Relaxed structures: Rh(111) on Zr-ended SrZrO3(101) (orthorhombic perovskite structure)

The metal film is strained to fit the substrate, and the learned potential PET-MAD placed it. DFT then relaxed the substrate's upper half and the film's two nearest planes, with the rest of the film rigid.

The substrate's slab alone (48 O, 16 Sr and 16 Zr atoms), relaxed in r2SCAN+rVV10:
80
Lattice="0 8.1875 0 -16.4056 0 0 0 0 26.0959" pbc="T T F"
O -12.02 0.35 5.501
O -3.817 0.35 5.501
O -12.02 3.743 5.501
O -3.817 3.743 5.501
O -8.404 4.5 5.5
O -0.202 4.5 5.5
Sr -14.701 6.141 5.531
Sr -10.205 6.142 5.512
Sr -6.499 6.141 5.531
Sr -2.002 6.142 5.512
O -8.404 7.784 5.501
O -0.201 7.784 5.501
Sr -13.973 2.047 5.718
Sr -10.179 2.047 5.717
Sr -5.771 2.047 5.718
Sr -1.976 2.047 5.717
O -16.103 2.047 7.051
O -7.9 2.047 7.051
O -14.292 4.44 7.231
O -6.089 4.44 7.231
O -14.291 7.843 7.231
O -6.089 7.843 7.231
O -11.822 6.141 7.321
O -3.619 6.141 7.321
Zr -16.35 0.014 7.489
Zr -8.147 0.014 7.489
Zr -16.35 4.08 7.487
Zr -12.229 4.1 7.489
Zr -8.147 4.08 7.487
Zr -4.026 4.1 7.489
Zr -12.229 8.182 7.489
Zr -4.026 8.182 7.489
O -10.184 0.325 7.832
O -1.981 0.325 7.832
O -12.62 2.047 7.766
O -4.417 2.047 7.766
O -10.184 3.769 7.832
O -1.981 3.769 7.832
O -8.363 6.141 7.92
O -0.16 6.141 7.92
Sr -14.419 6.14 9.538
Sr -6.216 6.14 9.538
O -16 0.318 9.567
O -7.797 0.318 9.567
O -16.001 3.776 9.567
O -7.798 3.776 9.567
O -12.506 4.422 9.605
O -4.304 4.422 9.605
Sr -10.253 6.14 9.643
Sr -2.05 6.14 9.643
O -12.507 7.859 9.605
O -4.304 7.859 9.605
Sr -10.131 2.046 9.819
Sr -1.929 2.046 9.819
Sr -14.162 2.047 9.867
Sr -5.959 2.047 9.867
O -10.164 4.172 11.272
O -1.962 4.172 11.272
O -16.259 6.14 11.287
O -8.057 6.14 11.287
O -10.164 8.108 11.27
O -1.962 8.108 11.27
O -12.12 2.046 11.385
O -3.917 2.046 11.385
Zr -16.288 0.026 11.507
Zr -8.086 0.026 11.507
Zr -16.289 4.066 11.507
Zr -8.086 4.066 11.507
Zr -12.243 4.166 11.555
Zr -4.04 4.166 11.555
Zr -12.243 8.115 11.554
Zr -4.04 8.115 11.554
O -14.268 0.108 11.788
O -6.065 0.108 11.788
O -8.3 2.046 11.789
O -0.097 2.046 11.789
O -14.268 3.984 11.788
O -6.065 3.984 11.788
O -12.179 6.14 12.006
O -3.976 6.14 12.006

The strained film alone (84 Rh atoms), relaxed in r2SCAN+rVV10:
84
Lattice="0 8.1875 0 -16.4056 0 0 0 0 26.0959" pbc="T T F"
Rh -12.544 0.067 14.337
Rh -7.856 0.457 14.337
Rh -3.169 0.847 14.337
Rh -14.887 1.237 14.337
Rh -10.2 1.627 14.337
Rh -5.513 2.017 14.337
Rh -0.825 2.406 14.337
Rh -12.544 2.796 14.337
Rh -7.856 3.186 14.337
Rh -3.169 3.576 14.337
Rh -14.887 3.966 14.337
Rh -10.2 4.356 14.337
Rh -5.513 4.746 14.337
Rh -0.825 5.136 14.337
Rh -12.544 5.525 14.337
Rh -7.856 5.915 14.337
Rh -3.169 6.305 14.337
Rh -14.887 6.695 14.337
Rh -10.2 7.085 14.337
Rh -5.513 7.475 14.337
Rh -0.825 7.865 14.337
Rh -10.982 0.257 16.471
Rh -6.294 0.647 16.471
Rh -1.607 1.037 16.471
Rh -13.325 1.427 16.471
Rh -8.638 1.817 16.471
Rh -3.95 2.207 16.471
Rh -15.669 2.596 16.471
Rh -10.982 2.986 16.471
Rh -6.294 3.376 16.471
Rh -1.607 3.766 16.471
Rh -13.325 4.156 16.471
Rh -8.638 4.546 16.471
Rh -3.95 4.936 16.471
Rh -15.669 5.326 16.471
Rh -10.982 5.716 16.471
Rh -6.294 6.105 16.471
Rh -1.607 6.495 16.471
Rh -13.325 6.885 16.471
Rh -8.638 7.275 16.471
Rh -3.95 7.665 16.471
Rh -15.669 8.055 16.471
Rh -14.107 0.052 18.588
Rh -9.419 0.442 18.588
Rh -4.732 0.832 18.588
Rh -0.045 1.221 18.588
Rh -11.763 1.611 18.588
Rh -7.076 2.001 18.588
Rh -2.389 2.391 18.588
Rh -14.107 2.781 18.588
Rh -9.419 3.171 18.588
Rh -4.732 3.561 18.588
Rh -0.045 3.951 18.588
Rh -11.763 4.34 18.588
Rh -7.076 4.73 18.588
Rh -2.389 5.12 18.588
Rh -14.107 5.51 18.588
Rh -9.419 5.9 18.588
Rh -4.732 6.29 18.588
Rh -0.045 6.68 18.588
Rh -11.763 7.07 18.588
Rh -7.076 7.46 18.588
Rh -2.389 7.849 18.588
Rh -12.544 0.182 20.776
Rh -7.857 0.572 20.776
Rh -3.17 0.962 20.776
Rh -14.888 1.351 20.776
Rh -10.201 1.741 20.776
Rh -5.513 2.131 20.776
Rh -0.826 2.521 20.776
Rh -12.544 2.911 20.776
Rh -7.857 3.301 20.776
Rh -3.17 3.691 20.776
Rh -14.888 4.081 20.776
Rh -10.201 4.47 20.776
Rh -5.513 4.86 20.776
Rh -0.826 5.25 20.776
Rh -12.544 5.64 20.776
Rh -7.857 6.03 20.776
Rh -3.17 6.42 20.776
Rh -14.888 6.81 20.776
Rh -10.201 7.2 20.776
Rh -5.513 7.589 20.776
Rh -0.826 7.979 20.776
